Relaxed structures from a DFT study of an N dangling bond (backed by three Ga) near the interface of Si3N4 on the polar faces of GaN

They can include metastable forms and reference structures, such as a clean host or a free molecule. Learned potentials proposed many of the starting structures, and made any amorphous part.

A reaction's end (Ga75H21N146Si50), relaxed in HSE06:
292
Lattice="11.4786 0 0 -0.4415 11.4701 0 -0.2932 -0.2245 23.9293" pbc="T T T"
H 7.18 10.288 0.011
N 10.16 1.239 0.433
N 0.034 6.616 0.539
N 9.185 4.404 0.687
N 10.514 9.616 0.72
N 6.998 1.954 0.804
N 3.842 2.706 0.84
N 0.765 3.566 0.836
N 6.135 4.971 0.769
N 2.16 8.851 0.83
N 4.306 11.082 0.773
N 1.683 0.424 0.854
N 3.057 5.77 0.883
N 8.303 7.337 0.937
N 5.258 8.072 0.904
N 7.417 10.388 0.987
Ga 8.745 2.483 1.259
Ga 10.152 7.898 1.337
Ga 0.754 10.157 1.32
Ga 9.28 10.91 1.281
Ga 0.405 1.671 1.356
Ga 5.694 3.159 1.414
Ga 10.956 4.88 1.42
Ga 4.751 6.254 1.427
Ga 1.781 7.029 1.37
Ga 6.54 0.26 1.456
Ga 3.363 0.886 1.459
Ga 2.584 4.078 1.473
Ga 7.849 5.547 1.483
Ga 3.898 9.332 1.494
Ga 6.997 8.605 1.563
N 0.35 1.737 3.334
N 8.794 2.501 3.271
N 10.966 4.824 3.34
N 10.098 7.827 3.323
N 9.205 10.937 3.296
N 6.531 0.188 3.403
N 3.475 0.941 3.406
N 5.653 3.251 3.372
N 2.569 3.994 3.413
N 7.871 5.537 3.395
N 4.814 6.308 3.393
N 1.689 7.081 3.355
N 3.908 9.357 3.412
N 0.814 10.118 3.352
N 7.001 8.604 3.464
Ga 10.527 9.641 3.944
Ga 1.675 0.434 3.97
Ga 10.087 1.223 3.985
Ga 7.012 1.988 3.96
Ga 3.898 2.724 4.029
Ga 0.799 3.5 3.997
Ga 9.213 4.259 3.987
Ga 6.099 5.02 4.027
Ga 3.019 5.801 3.983
Ga -0.058 6.597 4.017
Ga 8.353 7.327 4.021
Ga 2.11 8.864 4.011
Ga 7.46 10.421 4.005
Ga 5.226 8.078 4.058
Ga 4.34 11.149 4.055
N 7.006 1.98 5.932
N 9.214 4.268 5.938
N 3.02 5.799 5.949
N 10.524 9.641 5.927
N 1.685 0.453 5.955
N 10.09 1.218 5.955
N 3.901 2.736 5.98
N 0.807 3.505 5.954
N 6.112 5.025 5.968
N -0.068 6.575 5.967
N 8.338 7.337 5.964
N 5.224 8.089 5.993
N 2.128 8.868 5.968
N 7.449 10.407 5.961
N 4.341 11.153 6
Ga 6.558 0.201 6.596
Ga 3.441 0.958 6.616
Ga 0.378 1.724 6.616
Ga 8.762 2.485 6.584
Ga 5.671 3.235 6.592
Ga 2.574 4.018 6.596
Ga 10.979 4.783 6.591
Ga 7.882 5.546 6.565
Ga 4.781 6.294 6.598
Ga 1.709 7.081 6.59
Ga 10.101 7.875 6.593
Ga 7.001 8.619 6.576
Ga 3.89 9.364 6.608
Ga 0.803 10.145 6.606
Ga 9.216 10.903 6.6
N 8.757 2.492 8.539
N 5.665 3.232 8.545
N 10.99 4.786 8.545
N 7.878 5.56 8.504
N 4.786 6.284 8.548
N 1.715 7.083 8.535
N 10.106 7.899 8.549
N 6.994 8.622 8.523
N 6.546 0.19 8.561
N 3.444 0.961 8.575
N 0.387 1.724 8.594
N 2.576 4.015 8.557
N 3.89 9.352 8.551
N 0.814 10.144 8.586
N 9.212 10.905 8.568
Ga 9.203 4.296 9.126
Ga -0.056 6.598 9.134
Ga 8.333 7.35 9.118
Ga 5.232 8.078 9.138
Ga 10.085 1.223 9.188
Ga 6.992 1.974 9.185
Ga 3.895 2.745 9.211
Ga 0.832 3.51 9.235
Ga 6.126 5.013 9.154
Ga 3.011 5.796 9.196
Ga 2.13 8.856 9.214
Ga 7.442 10.393 9.183
Ga 4.317 11.136 9.172
Ga 1.704 0.437 9.274
Ga 10.544 9.674 9.274
N 8.342 7.373 11.036
N 10.063 1.241 11.132
N 9.198 4.336 11.054
N 6.14 4.98 11.108
N 3.004 5.801 11.145
N -0.062 6.632 11.058
N 5.245 8.042 11.078
N 4.279 11.087 11.112
N 6.992 1.958 11.156
N 3.895 2.754 11.169
N 0.828 3.527 11.235
N 2.143 8.83 11.176
N 7.428 10.39 11.158
N 1.718 0.425 11.261
N 10.553 9.738 11.314
Ga 10.96 4.864 11.647
Ga 6.476 0.153 11.713
Ga 8.773 2.56 11.695
Ga 7.871 5.619 11.711
Ga 4.797 6.246 11.703
Ga 10.089 7.894 11.728
Ga 6.997 8.582 11.701
Ga 3.929 9.276 11.74
Ga 0.352 1.711 11.841
Ga 5.665 3.213 11.768
Ga 1.672 7.05 11.812
Ga 3.491 0.959 11.855
Ga 2.604 4.05 11.917
Ga 9.128 10.997 11.852
Ga 0.926 10.103 11.997
H 3.765 1.116 13.444
H 0.209 1.524 13.387
N 6.107 0.004 13.55
N 8.945 2.949 13.549
N 10.796 5.196 13.585
N 8.084 5.769 13.63
N 5.015 6.089 13.601
N 9.991 7.812 13.628
N 6.98 8.272 13.595
N 1.395 7.129 13.739
N 4.054 8.669 13.741
N 2.949 4.272 13.798
N 9.023 0.001 13.94
N 5.575 3.125 13.87
H -0.015 4.534 14.005
N 1.566 9.813 13.959
H 6.545 3.377 14.088
Si 9.155 4.569 14.074
Si 8.397 7.409 14.145
H 4.263 9.604 14.119
Si 5.492 7.599 14.189
Si -0.224 6.833 14.259
Si 4.553 4.638 14.355
H 0.453 2.658 14.462
Si 2.379 8.336 14.477
H 9.321 10.976 14.484
Si 5.6 1.332 14.574
Si 6.959 11.182 14.62
Si 8.837 1.715 14.712
N 0.557 3.397 15.16
N 7.256 1.374 15.284
Si 2.179 3.908 15.268
Si 0.9 10.598 15.251
N 1.526 0.805 15.508
N 9.207 4.326 15.742
N 10.677 10.651 15.675
N 3.369 2.741 15.848
N 4.658 0.464 15.903
N 10.102 1.839 15.909
N 5.691 7.645 15.903
N 8.465 7.852 15.856
N 6.59 10.175 15.928
N -0.393 6.784 16.012
N 4.705 4.829 16.088
Si 10.615 3.463 16.17
N 2.803 8.042 16.17
Si -0.095 0.809 16.276
Si 3.024 1.179 16.279
H 9.049 5.117 16.349
N 1.952 5.253 16.401
Si 7.034 8.587 16.429
Si 9.804 7.583 16.892
Si 4.375 7.929 16.895
N 1.291 10.03 16.894
Si 5.271 10.866 16.913
Si 4.535 3.339 16.98
H 6.411 2.044 17.058
Si 0.497 5.753 17.147
Si 3.447 5.393 17.2
Si -0.36 10.204 17.292
N 4.248 9.576 17.522
N 11.067 4.22 17.611
Si 2.512 9.165 17.594
N 5.689 2.351 17.715
N 2.589 1.357 17.924
H 6.797 6.076 17.88
N 10.303 8.919 17.93
N -0.144 0.317 18
N 9.398 6.442 18.097
N 4.066 6.698 18.098
N 7.087 8.77 18.149
N 6.844 0.118 18.176
N 3.504 4.005 18.203
H 2.039 0.619 18.334
H 8.758 2.146 18.649
N 0.614 6.754 18.579
Si 7.934 6 18.811
Si 2.682 2.729 18.936
Si 7.377 10.365 18.868
Si 5.897 1.282 19.149
N 9.656 2.216 19.118
Si 10.07 3.896 19.051
N 2.116 8.85 19.332
Si 10.375 0.694 19.421
N 8.363 4.44 19.353
Si 10.586 6.514 19.364
N 8.981 10.68 19.502
Si 10.12 9.309 19.623
Si 6.495 8.135 19.701
Si 4.276 6.271 19.816
Si 1.609 7.27 19.938
N 4.981 -0.076 19.951
N 1.316 3.034 19.969
N 3.841 2.285 20.101
N 10.94 4.984 20.074
N 5.435 4.907 20.177
N 2.569 5.864 20.267
N 7.498 6.885 20.27
N 9.914 7.781 20.308
N 4.897 7.93 20.262
N 6.661 9.749 20.318
N 6.405 2.479 20.362
Si 7.119 4.038 20.445
N 2.145 0.324 20.504
Si 1.135 4.661 20.615
N -0.022 9.897 20.573
Si 1.72 10.068 20.571
Si 3.779 0.732 20.797
Si 4.903 3.366 20.757
Si 4.763 9.737 20.792
N 10.994 0.944 21.137
Si 1.137 1.605 21.056
H -0.384 10.691 21.114
Si 8.729 7.323 21.427
N 0.706 7.366 21.547
H 0.176 8.236 21.52
N 3.141 9.885 21.666
Si 7.218 10.198 21.888
N 8.361 0.321 22.157
N 7.371 4.304 22.177
N 0.779 4.836 22.318
N 8.25 8.809 22.28
N 4.521 3.628 22.412
N 9.547 6.041 22.361
N 5.527 10.161 22.384
N 4.078 0.939 22.469
Si 9.829 1.272 22.524
N 1.684 2.309 22.535
N 10.133 3.047 22.519
H 7.587 0.854 22.572
H 5.498 6.108 22.57
Si -0.145 6.246 22.663
Si 8.973 4.39 22.852
Si 0.39 3.361 23.049
Si 5.79 4.711 22.954
H 8.957 9.026 22.999
Si 4.04 10.831 22.962
Si 3.43 2.402 23.053
H 1.925 8.611 23.74
H 4.994 7.887 23.815
H 7.941 7.159 23.856
